Relaxed surfaces of SrK2NaCaY3Mn4O16 (P1)

Miller indices refer to the conventional cell with roughly a = 7.5 Å, b = 7.5 Å, c = 12.3 Å, alpha = 89.8°, beta = 89.8°, gamma = 90.0°. A slab's termination, or an adsorbate's site, needn't be the most stable one. Unless it was free, the lattice is the bulk crystal's, which may come from another functional.

A (110) slab (4 Ca, 8 K, 16 Mn, 4 Na, 64 O, 4 Sr and 12 Y atoms, net moment 48 μB), relaxed in r2SCAN with the first 48 atoms held:
112
Lattice="10.5534 0 0 -0.0019 12.3031 0 0 0 26.1631" pbc="T T F"
O 1.14 0.894 11.55
O 3.946 7.523 11.615
O 6.42 0.906 11.708
Y 4.052 1.35 11.665
Y 9.32 1.368 11.677
O 6.593 4.835 11.711
K 9.293 5.001 11.684
Mn 1.356 3.104 11.773
Mn 6.598 3.091 11.756
Na 3.946 4.93 11.752
K 6.618 7.402 11.84
Na 1.395 7.452 11.804
O 9.454 7.576 11.836
Mn 3.971 9.269 11.768
Mn 9.289 9.311 11.783
Y 6.69 11.021 11.845
O 9.017 11.487 11.796
O 1.491 4.845 11.915
Y 1.438 11.042 11.89
O 3.804 11.493 12.018
O 2.657 2.609 13.052
O 7.919 2.746 13.06
O 0.009 2.849 13.073
O 5.282 2.802 13.068
O 2.643 9.39 13.084
O 7.94 9.421 13.107
O 5.273 9.526 13.111
O 0.018 9.653 13.104
O 3.793 4.802 14.206
O 6.643 11.459 14.194
Ca 9.177 11.106 14.334
O 1.565 11.385 14.29
Y 6.562 1.349 14.442
Mn 3.945 3.066 14.355
Mn 9.232 3.115 14.391
Sr 1.297 4.94 14.414
O 9.274 4.921 14.394
K 6.544 5.021 14.424
K 3.983 7.392 14.391
O 1.16 7.506 14.402
Sr 9.187 7.477 14.393
Mn 1.324 9.299 14.42
Y 3.917 11.062 14.372
O 9.25 1.039 14.545
Ca 1.245 1.316 14.476
Mn 6.612 9.355 14.459
O 4.187 0.952 14.589
O 6.654 7.612 14.63
O 0.15 2.728 7.93
O 7.778 2.866 7.953
O 5.083 9.391 8.037
O 4.114 4.804 8.822
O 1.525 7.805 8.777
O 0.963 11.359 8.812
Mn 9.248 3.098 8.913
K 1.247 4.986 8.851
O 9.18 4.86 8.973
Sr 3.972 7.354 9.006
O 3.798 1.093 9.106
Mn 3.961 3.036 9.13
Sr 6.731 4.845 9.101
K 9.342 7.36 9.09
O 6.507 7.486 9.122
Mn 1.376 9.523 9.124
Ca 4.241 11.179 9.094
O 6.852 11.26 9.122
Y 1.14 1.33 9.232
Ca 6.847 1.296 9.232
Mn 6.419 9.268 9.177
Y 9.184 11.129 9.429
O 9.308 0.903 9.458
O 5.38 2.859 10.31
O 2.786 9.764 10.337
O 2.595 2.875 10.402
O 8.031 9.412 10.374
O 7.958 2.868 10.537
O 0.032 2.953 10.494
O 0.049 9.657 10.495
O 5.372 9.688 10.581
O 0.023 9.522 15.641
O 2.632 2.703 15.696
O 5.269 2.958 15.728
O 8.005 9.612 15.691
O 5.334 9.739 15.705
O 7.931 3.021 15.766
O 10.474 3.057 15.82
O 2.691 9.679 15.833
O 6.746 0.948 16.7
Y 9.179 1.319 16.706
Na 9.051 5.013 16.758
O 0.863 0.9 16.9
O 8.902 7.365 16.942
Y 6.723 11.077 16.9
Mn 1.474 3.011 17.034
Mn 6.47 3.253 17.03
O 9.064 11.521 16.986
Y 4.125 1.434 17.086
Na 6.431 7.38 17.09
Y 0.739 11.012 17.09
O 1.446 4.747 17.165
O 6.671 4.923 17.27
Mn 8.847 9.025 17.289
Mn 3.671 9.784 17.314
O 4.414 11.442 17.311
K 1.226 7.436 17.483
O 4.308 8.362 17.795
O 7.418 9.281 18.152
O 10.155 9.392 18.248
O 2.606 2.527 18.265
O 5.453 2.71 18.319
O 2.379 10.1 18.333
K 3.906 4.767 18.59

A (1-10) slab (4 Ca, 8 K, 16 Mn, 4 Na, 64 O, 4 Sr and 12 Y atoms, net moment 48 μB), relaxed in r2SCAN with the first 48 atoms held:
112
Lattice="10.5451 0 0 0.0668 12.303 0 0 0 26.144" pbc="T T F"
O 5.215 11.329 11.527
O 2.804 4.802 11.6
Mn 2.652 3.062 11.735
Na 2.707 7.41 11.695
K 8.015 7.359 11.749
O 0.262 7.554 11.716
Y 2.812 10.999 11.652
Y 8.04 10.978 11.676
O 10.392 11.403 11.726
Y 0.04 1.292 11.809
Ca 5.346 1.259 11.849
Mn 7.908 3.049 11.769
O 7.872 4.793 11.774
Sr 5.303 4.884 11.797
K 0.041 4.964 11.826
Mn 5.333 9.242 11.768
Mn 0.1 9.298 11.758
O 7.847 0.864 11.948
O 5.306 7.449 11.933
O 2.417 0.853 11.951
O 3.95 2.799 13.084
O 9.217 2.753 13.087
O 1.309 2.946 13.074
O 6.587 2.909 13.094
O 9.296 9.477 13.095
O 4.018 9.603 13.074
O 6.668 9.635 13.067
O 1.404 9.717 13.057
O 0.182 0.895 14.184
O 2.738 7.534 14.189
Y 2.545 1.326 14.324
Y 7.805 1.308 14.315
O 5.411 0.982 14.398
Mn 10.504 3.01 14.425
Mn 5.268 3.059 14.416
O 5.281 4.864 14.373
Na 7.911 4.888 14.422
K 2.571 4.959 14.351
K 10.563 7.336 14.386
O 7.788 7.482 14.421
Mn 7.95 9.227 14.396
Mn 2.694 9.269 14.354
Sr 5.294 7.42 14.459
Y 10.564 11.006 14.453
Ca 5.254 11.05 14.469
O 10.364 4.747 14.577
O 2.718 11.445 14.626
O 8.212 11.449 14.563
O 6.843 2.51 7.865
O 9.702 2.924 7.888
O 7.093 9.61 7.933
O 1.908 2.931 8.013
O 9.808 9.299 7.961
O 4.308 9.747 8.038
K 5.451 7.448 8.335
K 8.086 4.84 8.626
O 4.856 1.062 8.827
O 2.718 7.682 8.764
Mn 8.366 9.037 8.807
Mn 0.469 3.251 8.856
O 5.155 4.317 8.878
Mn 5.601 2.697 8.958
O 8.314 7.358 8.954
Y 8.456 1.439 9.107
Na 2.899 4.825 9.111
O 0.506 4.94 9.066
Mn 3.016 9.37 9.105
Sr 0.366 7.374 9.152
Y 5.701 11.061 9.172
Y 2.584 1.232 9.329
Ca 0.085 11.024 9.297
O 0.154 0.903 9.356
O 2.748 11.355 9.421
O 7.851 11.738 9.495
O 6.634 2.56 10.385
O 9.206 9.443 10.436
O 1.328 9.496 10.392
O 3.914 2.64 10.502
O 1.291 2.792 10.503
O 6.567 9.409 10.475
O 9.244 2.848 10.565
O 3.858 9.207 10.645
O 3.911 2.744 15.621
O 1.274 9.498 15.613
O 9.242 2.468 15.764
O 1.246 2.876 15.819
O 6.506 2.893 15.827
O 3.901 9.292 15.818
O 6.682 9.687 15.772
O 9.165 9.283 15.897
Y 8.12 11.147 16.735
Ca 0.233 1.168 16.833
Na 8.01 7.287 16.818
O 10.34 11.338 16.813
O 2.527 0.868 16.921
Y 5.142 1.249 16.892
Y 2.701 10.998 16.861
Mn 7.93 2.859 17.04
Sr 0.118 4.988 16.991
Mn 0.236 9.187 17.031
Mn 5.369 9.346 17.03
O 7.529 0.92 17.168
Mn 2.749 2.933 17.196
O 0.067 7.459 17.234
O 5.011 11.265 17.181
O 5.635 7.63 17.261
O 8.25 4.559 17.377
K 5.29 4.906 17.39
O 2.462 4.679 17.505
K 2.785 7.276 17.788
O 4.218 2.599 18.233
O 1.521 9.609 18.165

A (20-1) slab (6 Ca, 12 K, 24 Mn, 6 Na, 96 O, 6 Sr and 18 Y atoms, net moment 72 μB), relaxed in r2SCAN with the first 64 atoms held:
168
Lattice="7.4634 0 0 0.0859 25.739 0 0 0 26.1477" pbc="T T F"
O 4.737 12.857 11.139
O 0.953 12.495 11.24
O 4.759 25.395 11.233
O 1.035 25.649 11.164
O 6.565 18.553 11.344
O 2.784 5.639 11.356
O 6.52 5.683 11.356
O 2.825 18.52 11.357
Y 0.918 4.22 11.656
Y 4.695 17.111 11.665
Y 4.655 4.262 11.845
K 2.818 10.569 11.8
Na 6.622 10.64 11.776
Sr 6.543 23.535 11.826
Ca 0.962 17.114 11.904
K 2.92 23.479 11.851
O 1.05 14.872 12.208
O 4.531 2.095 12.255
O 6.757 8.147 12.542
O 2.802 21.001 12.524
O 6.595 21.071 12.509
O 2.542 8.092 12.554
O 4.557 15.107 12.581
O 0.984 2.275 12.687
O 6.538 0.438 12.949
Mn 0.917 0.062 13.049
O 2.788 0.31 13.006
Mn 6.555 6.479 13.041
Mn 4.732 12.965 13.02
O 2.844 13.136 12.979
O 6.574 13.295 12.95
Mn 4.688 0.142 13.066
Mn 2.748 6.429 13.055
O 4.659 6.368 13.073
Mn 0.963 12.951 13.063
O 4.685 19.001 13.15
O 0.959 19.207 13.101
Mn 2.83 19.34 13.057
Mn 6.556 19.351 13.059
O 0.915 5.995 13.174
O 4.88 11.281 13.447
O 0.871 24.104 13.468
O 3.077 4.403 13.663
O 6.237 4.364 13.676
O 0.828 11.266 13.681
O 4.918 24.238 13.659
O 2.661 17.276 13.778
O 6.67 17.391 13.753
K 4.648 8.819 14.199
Y 2.725 2.316 14.332
Y 6.681 2.308 14.329
Sr 0.923 8.784 14.34
Y 2.943 15.153 14.321
Ca 6.461 15.223 14.305
Na 0.957 21.649 14.313
K 4.684 21.739 14.344
O 4.691 1.082 14.702
O 0.99 13.873 14.727
O 0.907 0.719 14.804
O 4.713 13.619 14.796
O 2.779 6.745 14.921
O 6.519 6.778 14.907
O 2.824 19.602 14.919
O 6.56 19.647 14.92
O 6.439 4.426 7.83
O 2.823 17.204 7.811
O 6.608 17.22 7.843
O 2.861 4.414 7.862
K 2.901 9.399 8.134
K 2.856 22.387 8.207
Ca 0.915 3.221 8.385
Y 0.993 16.171 8.436
Sr 6.594 9.411 8.502
Y 4.72 16.128 8.478
Y 4.672 3.289 8.553
Na 6.641 22.391 8.613
O 1.033 1.071 9.043
O 2.715 7.06 8.971
O 6.582 7.143 8.973
O 4.789 14.031 8.955
O 2.684 19.915 8.987
O 6.729 19.972 8.983
O 4.58 1.169 9.143
O 6.618 12.142 9.117
O 2.871 12.234 9.227
O 0.988 14.138 9.224
O 2.893 24.887 9.25
O 6.619 25.007 9.172
Mn 2.77 5.418 9.353
Mn 6.528 5.415 9.371
Mn 1.01 12.061 9.438
Mn 4.739 12.156 9.433
Mn 2.833 18.259 9.404
Mn 6.585 18.306 9.396
O 1.002 10.27 9.527
O 4.712 18.131 9.523
Mn 4.768 24.921 9.493
Mn 1.009 24.976 9.5
O 0.92 5.166 9.571
O 4.642 5.214 9.64
O 4.773 10.35 9.644
O 0.971 17.936 9.661
O 4.86 23.14 9.723
O 0.896 23.11 9.896
O 2.786 3.341 10.246
O 6.485 3.432 10.219
O 3.067 16.191 10.164
O 6.347 16.185 10.23
K 4.684 20.602 10.62
Y 2.866 1.223 10.714
Ca 6.473 1.261 10.676
Na 0.952 7.411 10.741
Y 6.681 14.1 10.731
Sr 0.994 20.503 10.746
K 4.609 7.706 10.761
Y 2.779 14.116 10.796
Y 4.647 5.292 15.323
Y 0.966 18.145 15.286
Na 6.6 24.912 15.349
K 2.883 11.677 15.436
Sr 6.51 11.796 15.422
Y 4.686 18.19 15.38
K 2.885 24.591 15.371
Ca 0.898 5.317 15.487
O 1.064 3.12 15.802
O 4.566 16.064 15.832
O 4.463 3.224 15.979
O 1.04 16.102 16.035
O 2.692 9.12 16.316
O 6.598 9.219 16.26
O 2.787 1.276 16.504
O 6.529 1.486 16.481
O 2.844 14.203 16.524
O 6.566 14.275 16.479
O 2.742 21.983 16.542
O 6.62 21.959 16.486
Mn 2.771 7.335 16.621
Mn 6.505 7.345 16.604
Mn 6.564 20.168 16.644
Mn 4.679 1.185 16.719
Mn 0.978 14.002 16.68
Mn 4.71 14.001 16.737
Mn 2.812 20.168 16.706
Mn 0.905 1.121 16.76
O 0.897 7.328 16.932
O 4.643 7.385 16.88
O 6.523 18.161 16.924
O 4.713 20.119 16.91
O 6.43 5.455 16.974
O 0.88 12.312 17.042
O 2.863 18.216 17.003
O 0.933 20.075 17.024
O 4.885 25.266 17.012
O 2.825 5.411 17.051
O 4.803 12.362 17.212
O 0.88 25.155 17.215
Na 0.927 9.898 17.476
Y 2.782 3.287 17.553
Y 2.821 16.135 17.61
Y 6.634 16.116 17.634
Ca 6.5 3.34 17.745
Sr 0.919 22.877 17.654
K 4.633 9.881 17.931
K 4.708 22.906 17.879
O 4.599 2.095 18.26
O 0.971 2.159 18.256
O 0.982 15.01 18.311
O 4.728 15.107 18.251
